Relaxed structures: Ia-3 Dy2O3(110) on Fm-3m PbS(100)

2 cells of Dy2O3(110) on 9 of PbS(100), with [1-1-1] along [01-3]; the film is strained by +3.3% and −2.6% in the plane and −0.2% along its normal. The learned potential PET-MAD placed the film on the substrate, for up to three pairs of terminations. DFT then relaxed up to 6 Å on each side of the interface, with the rest of the substrate held and the rest of the film rigid, and the same atoms of each slab alone.

The interface (80 Dy, 120 O, 72 Pb and 72 S atoms), relaxed in r2SCAN+rVV10:
344
Lattice="4.2033 8.4066 0 -16.8133 4.2033 0 0 0 53.76" pbc="T T F"
Pb -6.3 2.104 6.649
Pb -2.097 2.104 6.649
Pb -14.707 6.307 6.649
Pb -10.504 6.307 6.649
Pb -6.3 6.307 6.649
Pb -2.097 6.307 6.649
Pb 2.106 6.307 6.649
Pb -10.504 10.511 6.649
Pb -6.3 10.511 6.649
S -16.807 4.211 6.696
S -12.604 4.211 6.696
S -8.4 4.211 6.696
S -4.197 4.211 6.696
S 0.006 4.211 6.696
S -12.604 8.414 6.696
S -8.4 8.414 6.696
S -4.197 8.414 6.696
S 0.006 8.414 6.696
S -6.3 2.099 9.427
S -2.096 2.099 9.427
S -14.706 6.302 9.427
S -10.503 6.302 9.427
S -6.3 6.302 9.427
S -2.096 6.302 9.427
S 2.107 6.302 9.427
S -10.503 10.505 9.427
S -6.3 10.505 9.427
Pb -12.607 4.201 9.47
Pb -8.404 4.201 9.47
Pb -4.201 4.201 9.47
Pb 0.003 4.201 9.47
Pb -12.607 8.404 9.47
Pb -8.404 8.404 9.47
Pb -4.201 8.404 9.47
Pb 0.003 8.404 9.47
Pb -12.607 12.607 9.47
S 0 0 12.579
Pb -6.305 2.102 12.579
Pb -2.102 2.102 12.579
S -12.61 4.203 12.579
S -8.407 4.203 12.579
S -4.203 4.203 12.579
S 0 4.203 12.579
Pb -14.712 6.305 12.579
Pb -10.508 6.305 12.579
Pb -6.305 6.305 12.579
Pb -2.102 6.305 12.579
Pb 2.102 6.305 12.579
S -12.61 8.407 12.579
S -8.407 8.407 12.579
S -4.203 8.407 12.579
S 0 8.407 12.579
Pb -10.508 10.508 12.579
Pb -6.305 10.508 12.579
Pb 0 0 15.552
S -6.305 2.102 15.552
S -2.102 2.102 15.552
Pb -12.61 4.203 15.552
Pb -8.407 4.203 15.552
Pb -4.203 4.203 15.552
Pb 0 4.203 15.552
S -14.712 6.305 15.552
S -10.508 6.305 15.552
S -6.305 6.305 15.552
S -2.102 6.305 15.552
S 2.102 6.305 15.552
Pb -12.61 8.407 15.552
Pb -8.407 8.407 15.552
Pb -4.203 8.407 15.552
Pb 0 8.407 15.552
S -10.508 10.508 15.552
S -6.305 10.508 15.552
S 0 0 18.524
Pb -6.305 2.102 18.524
Pb -2.102 2.102 18.524
S -12.61 4.203 18.524
S -8.407 4.203 18.524
S -4.203 4.203 18.524
S 0 4.203 18.524
Pb -14.712 6.305 18.524
Pb -10.508 6.305 18.524
Pb -6.305 6.305 18.524
Pb -2.102 6.305 18.524
Pb 2.102 6.305 18.524
S -12.61 8.407 18.524
S -8.407 8.407 18.524
S -4.203 8.407 18.524
S 0 8.407 18.524
Pb -10.508 10.508 18.524
Pb -6.305 10.508 18.524
Pb 0 0 21.496
S -6.305 2.102 21.496
S -2.102 2.102 21.496
Pb -12.61 4.203 21.496
Pb -8.407 4.203 21.496
Pb -4.203 4.203 21.496
Pb 0 4.203 21.496
S -14.712 6.305 21.496
S -10.508 6.305 21.496
S -6.305 6.305 21.496
S -2.102 6.305 21.496
S 2.102 6.305 21.496
Pb -12.61 8.407 21.496
Pb -8.407 8.407 21.496
Pb -4.203 8.407 21.496
Pb 0 8.407 21.496
S -10.508 10.508 21.496
S -6.305 10.508 21.496
Pb 2.143 6.184 24.413
S -12.625 8.334 24.402
S -4.17 8.497 24.42
Pb -2.102 2.081 24.493
Pb -6.314 2.219 24.481
S -12.647 4.141 24.542
S -8.401 4.236 24.455
S -0.024 4.209 24.533
Pb -14.657 6.24 24.483
Pb -10.517 6.297 24.516
Pb -6.356 6.419 24.514
Pb -2.079 6.528 24.48
S -8.424 8.384 24.516
Pb -10.518 10.331 24.48
Pb -6.285 10.514 24.465
S -12.607 12.517 24.508
S -4.14 4.289 24.634
S 0.015 8.507 24.565
Pb -0.168 4.411 27.185
S 2.21 5.906 27.166
Pb 3.941 7.976 27.224
S -1.921 2.062 27.296
Pb -4.014 4.606 27.314
S -1.942 6.487 27.323
Pb -12.678 3.936 27.436
S -14.838 5.922 27.377
S -5.974 6.566 27.411
S -6.136 10.592 27.379
S -10.747 6.139 27.512
Pb -4.002 8.761 27.547
Pb 0.133 8.919 27.536
S -6.093 2.386 27.611
S -10.563 10.324 27.624
Pb -8.485 4.338 27.71
Pb -8.916 8.164 28.14
Pb -13.402 7.889 28.348
O -9.242 4.154 29.896
O -4.47 9.008 29.919
Dy -16.007 5.269 30.04
O 1.189 6.25 30.042
O -4.024 1.327 30.117
Dy -5.758 7.114 30.105
O -14.782 7.266 30.101
O -10.185 7.86 30.117
Dy -6.182 10.599 30.172
Dy -5.193 3.158 30.265
Dy -11.284 9.804 30.282
O -12.008 3.701 30.363
O -6.393 5.038 30.443
Dy -10.795 5.667 30.396
O -12.564 11.606 30.374
Dy 0.186 4.374 30.511
Dy -0.379 7.631 30.539
O -7.276 8.569 30.463
O -1.512 5.66 30.603
O -0.748 2.29 30.681
Dy 2.61 6.528 31.683
O -3.721 3.74 31.793
Dy -7.97 4.296 31.771
Dy -2.543 1.823 31.91
O -6.438 2.582 31.946
O -14.958 5.092 31.913
O -4.595 7.049 31.942
O -12.608 9.056 31.892
O -9.886 10.17 31.864
Dy -8.849 8.166 31.997
Dy -3.641 9.158 32.023
O -12.208 5.939 32.128
O -9.395 5.963 32.128
O -9.377 2.454 32.162
Dy -13.991 7.218 32.162
O -1.831 7.956 32.213
O 1.086 8.044 32.192
Dy -13.168 3.814 32.256
Dy -2.768 5.802 32.315
O 1.285 4.69 32.371
O -0.972 2.178 33.587
O -7.257 8.464 33.573
Dy -5.13 3.491 33.652
O -6.892 4.998 33.66
Dy -11.402 9.884 33.68
O -13.144 11.345 33.661
O -3.802 1.759 33.938
O -11.603 3.739 33.854
Dy -16.142 4.874 33.889
O -1.144 5.802 33.878
Dy -10.845 5.902 33.916
Dy -5.633 6.921 33.938
Dy -0.365 7.992 33.924
O -10.108 8.087 33.951
Dy 0.175 4.062 34.207
O -14.883 6.767 34.202
O -4.394 8.861 34.168
Dy -6.123 10.356 34.161
O -10.275 11.754 34.213
O -4.021 5.359 34.262
Dy -2.194 1.757 35.529
Dy -8.499 8.062 35.529
O -6.109 2.965 35.599
O -12.36 5.842 35.617
O -1.852 7.944 35.617
O -12.414 9.27 35.599
O -9.468 5.898 35.688
O 1.041 8 35.688
O -9.051 2.85 35.848
Dy -12.915 3.65 35.787
Dy -7.646 4.668 35.758
O 1.457 4.952 35.848
Dy -2.406 5.752 35.787
Dy 2.862 6.77 35.758
O -0.381 0.511 35.918
O -6.686 6.816 35.918
O -1.289 3.796 35.96
Dy -13.783 7.48 36.014
Dy -3.275 9.582 36.014
O -7.593 10.101 35.96
O -3.99 5.271 37.319
O -10.295 11.576 37.319
O -3.364 1.868 37.421
Dy -10.884 6.122 37.405
O -9.669 8.173 37.421
Dy -0.376 8.224 37.405
O -15.301 6.713 37.522
O -4.793 8.815 37.522
Dy -5.095 3.273 37.638
Dy 0.158 4.325 37.638
Dy -11.4 9.578 37.638
Dy -6.147 10.63 37.638
O -11.705 4.036 37.757
O -1.197 6.138 37.757
Dy -16.118 4.627 37.871
O -6.827 4.677 37.854
Dy -5.609 6.729 37.871
O -13.132 10.982 37.854
O -12.506 7.578 37.957
O -1.998 9.68 37.957
O -8.902 2.749 39.316
O 1.606 4.851 39.316
Dy -2.714 5.371 39.263
Dy -9.019 11.676 39.263
O -1.139 3.695 39.431
O -9.809 6.036 39.358
O 0.699 8.138 39.358
O -7.444 10 39.431
Dy -2.543 1.88 39.518
Dy -14.089 7.101 39.49
Dy -8.848 8.185 39.518
Dy -3.58 9.203 39.49
O -0.723 0.647 39.587
O -7.027 6.952 39.587
O -4.083 3.579 39.677
Dy -7.995 4.792 39.746
O -14.645 4.907 39.658
Dy 2.514 6.894 39.746
O -4.136 7.009 39.658
O -10.388 9.884 39.677
O -12.505 7.427 41.041
O -1.997 9.528 41.041
O -12.114 3.97 41.111
Dy 0.139 4.574 41.111
O -1.605 6.071 41.111
Dy -6.166 10.879 41.111
O -6.385 4.776 41.308
O -12.69 11.081 41.308
Dy -16.129 4.851 41.367
Dy -10.874 5.9 41.367
O -15.366 7.026 41.428
Dy -5.621 6.953 41.367
Dy -0.366 8.002 41.367
O -4.857 9.128 41.428
O -3.331 1.527 41.621
Dy -5.075 3.023 41.623
O -9.636 7.832 41.621
Dy -11.38 9.328 41.623
O -9.245 4.376 41.693
O 1.263 6.477 41.693
O -0.872 3.992 43.047
Dy -13.731 7.017 42.99
Dy -3.223 9.118 42.99
O -7.177 10.296 43.047
O -0.815 0.591 43.066
O -14.721 4.835 43.134
O -7.12 6.895 43.066
O -4.212 6.937 43.134
Dy -12.902 3.618 43.194
Dy -7.664 4.686 43.247
Dy -2.394 5.72 43.194
Dy 2.844 6.787 43.247
O -3.795 3.905 43.305
O -10.1 10.21 43.305
Dy -2.242 2.238 43.436
O -6.534 2.759 43.405
O -11.914 5.773 43.418
O -1.405 7.875 43.418
Dy -8.547 8.543 43.436
O -12.839 9.064 43.405
O -9.279 4.19 44.802
O 1.229 6.292 44.802
O -14.967 7.094 44.823
O -4.458 9.196 44.823
Dy -16.158 5.03 44.86
Dy -5.65 7.132 44.86
O -3.744 1.477 45.015
O -10.049 7.782 45.015
Dy 0.13 4.299 45.132
Dy -6.175 10.604 45.132
Dy -5.124 3.313 45.203
O -6.494 5.08 45.216
Dy -11.429 9.618 45.203
O -12.8 11.385 45.216
O -12.13 3.606 45.3
O -1.621 5.708 45.3
O -0.962 2.285 45.455
Dy -10.888 5.692 45.471
Dy -0.38 7.794 45.471
O -7.267 8.589 45.455
O -6.559 2.548 46.617
O -12.864 8.853 46.617
Dy -8.083 4.189 46.653
Dy 2.426 6.291 46.653
Dy -2.558 1.819 46.791
O -15.051 4.957 46.756
Dy -14.133 7.115 46.844
O -4.543 7.059 46.756
Dy -8.862 8.124 46.791
Dy -3.625 9.217 46.844
O -3.531 3.767 46.852
O -9.836 10.072 46.852
Dy -13.352 3.783 47.045
Dy -2.844 5.884 47.045
O -9.372 2.417 47.087
O 1.136 4.519 47.087
O -12.378 5.75 47.057
O -9.176 6.03 47.082
O -1.869 7.852 47.057
O 1.332 8.132 47.082

The strained slab of Ia-3 Dy2O3(110) alone (80 Dy and 120 O atoms), relaxed in r2SCAN+rVV10:
200
Lattice="4.2033 8.4066 0 -16.8133 4.2033 0 0 0 30.24" pbc="T T F"
O -9.277 4.169 6.547
O 1.232 6.271 6.547
O -14.92 7.032 6.627
O -4.412 9.134 6.627
O -4.038 1.415 6.756
Dy -16.107 5.183 6.753
Dy -5.598 7.285 6.753
O -10.343 7.72 6.756
Dy 0.24 4.369 6.932
O -6.248 5.15 6.89
Dy -6.065 10.674 6.932
O -12.553 11.455 6.89
Dy -5.05 3.283 6.957
Dy -11.355 9.588 6.957
O -11.998 3.619 7.094
Dy -10.805 5.606 7.099
O -1.49 5.721 7.094
Dy -0.297 7.708 7.099
O -0.848 2.287 7.201
O -7.153 8.591 7.201
Dy -7.901 4.383 8.257
Dy 2.607 6.485 8.257
O -6.356 2.687 8.537
O -3.647 3.794 8.455
O -12.661 8.992 8.537
O -9.952 10.099 8.455
Dy -2.532 1.827 8.554
O -15.037 5.001 8.568
O -4.529 7.102 8.568
Dy -8.837 8.132 8.554
Dy -14.061 7.134 8.663
Dy -3.553 9.236 8.663
O -12.264 5.886 8.794
O -9.387 5.939 8.774
O -1.756 7.988 8.794
O 1.121 8.04 8.774
O -9.278 2.538 8.852
Dy -13.188 3.754 8.895
O 1.23 4.64 8.852
Dy -2.679 5.856 8.895
O -0.95 2.164 10.195
O -7.255 8.469 10.195
Dy -5.104 3.539 10.302
O -6.849 5.025 10.257
Dy -11.409 9.844 10.302
O -13.154 11.33 10.257
O -11.613 3.715 10.482
Dy -16.125 4.848 10.55
O -1.105 5.817 10.482
Dy -10.846 5.894 10.536
Dy -5.617 6.949 10.55
Dy -0.338 7.995 10.536
O -3.791 1.765 10.558
O -10.096 8.07 10.558
Dy 0.196 4.056 10.786
O -14.874 6.775 10.786
O -4.366 8.876 10.786
Dy -6.109 10.361 10.786
O -3.98 5.398 10.857
O -10.285 11.703 10.857
Dy -2.182 1.754 12.144
Dy -8.487 8.059 12.144
O -6.097 2.962 12.214
O -12.348 5.84 12.232
O -1.839 7.941 12.232
O -12.402 9.267 12.214
O -9.455 5.896 12.303
O 1.053 7.997 12.303
Dy -12.902 3.647 12.401
Dy -7.634 4.665 12.372
Dy -2.394 5.749 12.401
Dy 2.874 6.767 12.372
O -0.369 0.508 12.533
O -9.039 2.847 12.462
O 1.469 4.949 12.462
O -6.674 6.813 12.533
O -1.276 3.793 12.574
Dy -13.771 7.477 12.628
Dy -3.263 9.579 12.628
O -7.581 10.098 12.574
O -3.978 5.268 13.933
O -10.283 11.573 13.933
O -3.352 1.865 14.036
Dy -10.872 6.119 14.019
O -9.657 8.171 14.036
Dy -0.364 8.221 14.019
O -15.289 6.711 14.136
O -4.781 8.812 14.136
Dy -5.083 3.27 14.252
Dy 0.17 4.322 14.253
Dy -11.388 9.575 14.252
Dy -6.135 10.627 14.253
O -11.693 4.033 14.371
O -1.185 6.135 14.371
Dy -16.105 4.624 14.485
O -6.815 4.674 14.468
Dy -5.597 6.726 14.485
O -13.12 10.979 14.468
O -12.493 7.575 14.571
O -1.985 9.677 14.571
O -8.89 2.747 15.93
O 1.619 4.848 15.93
Dy -2.702 5.369 15.877
Dy -9.007 11.674 15.877
O -1.127 3.692 16.045
O -9.797 6.033 15.972
O 0.711 8.135 15.972
O -7.432 9.997 16.045
Dy -2.531 1.877 16.132
Dy -14.076 7.098 16.104
Dy -8.836 8.182 16.132
Dy -3.568 9.2 16.104
O -0.71 0.644 16.201
O -7.015 6.949 16.201
O -4.07 3.576 16.291
O -14.632 4.904 16.273
O -4.124 7.006 16.273
O -10.375 9.881 16.291
Dy -7.982 4.789 16.36
Dy 2.526 6.891 16.36
O -12.101 3.967 17.725
Dy 0.151 4.571 17.725
O -1.593 6.069 17.725
O -12.493 7.424 17.656
O -1.984 9.525 17.656
Dy -6.154 10.876 17.725
O -6.373 4.773 17.922
O -12.678 11.078 17.922
Dy -16.117 4.848 17.982
Dy -10.862 5.897 17.981
O -15.353 7.023 18.042
Dy -5.608 6.95 17.982
Dy -0.353 7.999 17.981
O -4.845 9.125 18.042
O -3.319 1.524 18.236
Dy -5.063 3.021 18.237
O -9.624 7.829 18.236
Dy -11.368 9.325 18.237
O -9.233 4.373 18.307
O 1.275 6.474 18.307
Dy -13.719 7.014 19.604
Dy -3.21 9.115 19.604
O -0.802 0.588 19.68
O -0.859 3.989 19.662
O -14.708 4.832 19.749
O -7.107 6.893 19.68
O -4.2 6.934 19.749
O -7.164 10.294 19.662
Dy -12.89 3.615 19.808
Dy -2.382 5.717 19.808
O -3.783 3.902 19.919
Dy -7.652 4.683 19.861
Dy 2.856 6.785 19.861
O -10.088 10.207 19.919
Dy -2.23 2.236 20.05
O -6.521 2.756 20.019
O -11.901 5.77 20.032
O -1.393 7.872 20.032
Dy -8.535 8.54 20.05
O -12.826 9.062 20.019
O -9.266 4.187 21.416
O 1.242 6.289 21.416
O -14.954 7.091 21.437
O -4.446 9.193 21.437
Dy -16.146 5.027 21.475
Dy -5.638 7.129 21.475
O -3.732 1.474 21.629
O -10.037 7.779 21.629
Dy 0.143 4.296 21.746
Dy -6.162 10.601 21.746
Dy -5.111 3.31 21.817
O -6.482 5.077 21.83
Dy -11.416 9.615 21.817
O -12.787 11.382 21.83
O -12.117 3.603 21.914
O -1.609 5.705 21.914
O -0.949 2.282 22.069
Dy -10.876 5.689 22.086
Dy -0.367 7.791 22.086
O -7.254 8.587 22.069
O -6.546 2.545 23.232
O -12.851 8.85 23.232
Dy -8.07 4.186 23.268
Dy 2.438 6.288 23.268
Dy -2.545 1.817 23.406
O -15.039 4.954 23.371
O -4.53 7.056 23.371
Dy -8.85 8.122 23.406
O -3.518 3.764 23.466
Dy -14.121 7.112 23.459
Dy -3.612 9.214 23.459
O -9.823 10.069 23.466
O -9.36 2.414 23.701
Dy -13.339 3.78 23.659
O 1.148 4.516 23.701
O -12.365 5.747 23.671
Dy -2.831 5.881 23.659
O -9.164 6.027 23.696
O -1.857 7.849 23.671
O 1.345 8.129 23.696

The strained slab of Ia-3 Dy2O3(110) alone (80 Dy and 120 O atoms), relaxed in r2SCAN+rVV10:
200
Lattice="4.2033 8.4066 0 -16.8133 4.2033 0 0 0 30.24" pbc="T T F"
O -4.194 3.297 6.572
O -9.325 6.219 6.564
Dy -13.929 6.634 6.624
O 1.183 8.32 6.564
Dy -3.42 8.736 6.624
O -10.499 9.602 6.572
O 1.647 4.232 6.744
O -12.397 5.074 6.725
O -1.889 7.176 6.726
O -4.658 10.537 6.744
Dy -8.459 4.278 6.812
Dy -3.215 5.31 6.844
Dy 2.049 6.379 6.812
Dy -9.52 11.614 6.844
O -1.507 4.055 6.92
O -7.812 10.36 6.92
Dy -2.444 2.01 7.005
O -15.196 5.005 6.961
O -4.688 7.107 6.961
Dy -8.749 8.315 7.005
O -6.861 4.608 8.172
Dy -11.008 5.927 8.172
Dy -0.5 8.028 8.173
O -13.166 10.912 8.172
O -12.775 7.43 8.281
O -2.267 9.532 8.281
Dy 0.041 4.056 8.409
Dy -6.264 10.361 8.409
O -0.748 1.922 8.502
Dy -5.231 3.076 8.506
O -7.053 8.227 8.502
Dy -11.536 9.381 8.506
O -9.685 4.166 8.553
O 0.823 6.268 8.553
O -3.591 1.592 8.84
Dy -16.248 4.407 8.817
Dy -5.74 6.508 8.817
O -9.896 7.897 8.84
O -4.003 4.987 8.858
O -10.308 11.292 8.858
O -1.41 4.072 10.23
Dy -8.1 4.156 10.183
O -11.958 5.398 10.202
Dy 2.409 6.257 10.183
O -1.45 7.5 10.202
O -7.715 10.377 10.23
O 1.466 4.125 10.306
O -4.839 10.43 10.306
Dy -1.985 1.892 10.422
Dy -13.531 7.088 10.397
Dy -8.29 8.197 10.422
Dy -3.022 9.189 10.397
O -6.291 2.946 10.546
O -14.939 5.285 10.478
O -4.43 7.387 10.478
O -12.596 9.251 10.546
Dy -13.339 3.611 10.643
Dy -2.83 5.712 10.643
O -7.196 6.217 10.6
O 3.312 8.318 10.6
O -3.569 1.39 11.939
O -9.874 7.695 11.939
O -9.248 4.293 12.042
Dy 0.045 4.343 12.026
O 1.261 6.394 12.042
Dy -6.26 10.648 12.026
O -4.372 4.934 12.142
O -10.677 11.239 12.142
Dy -16.234 4.647 12.259
Dy -10.979 5.697 12.258
Dy -5.726 6.749 12.259
Dy -0.471 7.799 12.258
O -0.776 2.257 12.377
O -7.081 8.562 12.377
Dy -5.188 2.848 12.491
O -12.711 7.101 12.474
Dy -11.493 9.153 12.491
O -2.203 9.202 12.474
O -12.085 3.698 12.577
O -1.576 5.799 12.577
Dy -2.293 1.491 13.883
O -14.786 5.174 13.937
O -4.278 7.275 13.937
Dy -8.598 7.796 13.883
O 1.12 4.257 13.978
O -5.185 10.562 13.978
Dy -8.427 4.304 14.138
Dy -3.159 5.322 14.11
O -7.023 6.119 14.051
Dy 2.081 6.405 14.138
O 3.485 8.221 14.051
Dy -9.464 11.627 14.11
O -6.606 3.071 14.207
O -12.911 9.376 14.207
O -3.715 3.128 14.279
O -9.966 6.003 14.297
O 0.542 8.104 14.297
O -10.02 9.433 14.279
Dy -13.878 7.216 14.367
Dy -3.37 9.318 14.367
O -1.184 2.191 15.731
O -12.084 3.546 15.662
Dy -16.253 4.897 15.731
O -1.575 5.647 15.662
Dy -5.745 6.998 15.731
O -7.489 8.496 15.731
O -12.269 7.2 15.929
O -1.761 9.302 15.929
Dy -5.199 3.072 15.988
Dy 0.055 4.121 15.987
O -4.436 5.247 16.048
Dy -11.504 9.377 15.988
Dy -6.25 10.426 15.987
O -10.741 11.552 16.048
O -9.215 3.951 16.242
Dy -10.959 5.448 16.243
O 1.293 6.053 16.242
Dy -0.451 7.549 16.243
O -15.129 6.8 16.313
O -4.621 8.902 16.313
Dy -2.824 5.232 17.608
Dy -9.129 11.537 17.608
O -0.434 0.135 17.678
O -6.685 3.013 17.696
O -6.739 6.44 17.678
O -12.99 9.318 17.696
Dy -1.971 1.839 17.836
O -3.792 3.068 17.767
Dy -8.276 8.143 17.836
O -10.097 9.373 17.767
O -9.681 6.325 17.926
Dy -13.544 7.125 17.865
O 0.827 8.427 17.926
Dy -3.036 9.227 17.865
O -1.011 3.986 17.997
O -12.426 5.17 18.038
O -1.918 7.271 18.038
O -7.316 10.291 17.997
Dy -8.108 4.65 18.092
Dy 2.4 6.752 18.092
O -15.135 6.664 19.388
O -4.627 8.766 19.388
Dy -5.204 3.298 19.491
O -3.994 5.346 19.496
Dy -11.509 9.603 19.491
O -10.299 11.651 19.496
O -9.62 3.878 19.621
O 0.888 5.979 19.621
Dy -16.245 4.644 19.702
Dy -10.965 5.697 19.712
Dy -5.737 6.746 19.702
Dy -0.457 7.798 19.712
O -12.32 7.516 19.808
O -1.811 9.618 19.808
Dy 0.068 3.887 19.922
Dy -6.237 10.192 19.922
O -1.16 1.851 19.967
O -7.465 8.156 19.967
O -6.845 4.741 20.053
O -13.15 11.046 20.053
O -4.074 3.209 21.426
O -9.525 6.228 21.438
Dy -13.799 6.77 21.351
O 0.983 8.329 21.438
Dy -3.29 8.872 21.351
O -10.379 9.514 21.426
O -12.284 5.087 21.464
O -1.776 7.189 21.464
Dy -3.147 5.376 21.611
Dy -9.452 11.681 21.611
O -1.327 4.108 21.714
Dy -8.424 4.281 21.685
O -15.229 4.956 21.72
Dy 2.084 6.383 21.685
O -4.721 7.058 21.72
O -7.633 10.413 21.714
O 1.518 4.171 21.755
O -4.787 10.476 21.755
Dy -2.256 1.944 22.004
Dy -8.561 8.249 22.004
O -6.784 4.687 23.085
Dy -10.954 6.053 23.14
O -12.666 7.527 23.063
Dy -0.446 8.155 23.14
O -2.158 9.629 23.063
O -13.089 10.992 23.085
Dy -5.134 3.081 23.325
Dy 0.075 4.141 23.305
Dy -11.439 9.386 23.325
Dy -6.23 10.446 23.305
O -0.502 2.011 23.502
O -9.986 4.129 23.485
Dy -16.193 4.326 23.532
O 0.522 6.231 23.485
Dy -5.685 6.428 23.532
O -6.807 8.316 23.502
O -4 5.071 23.645
O -10.305 11.376 23.645
O -3.624 1.571 23.703
O -9.93 7.876 23.703
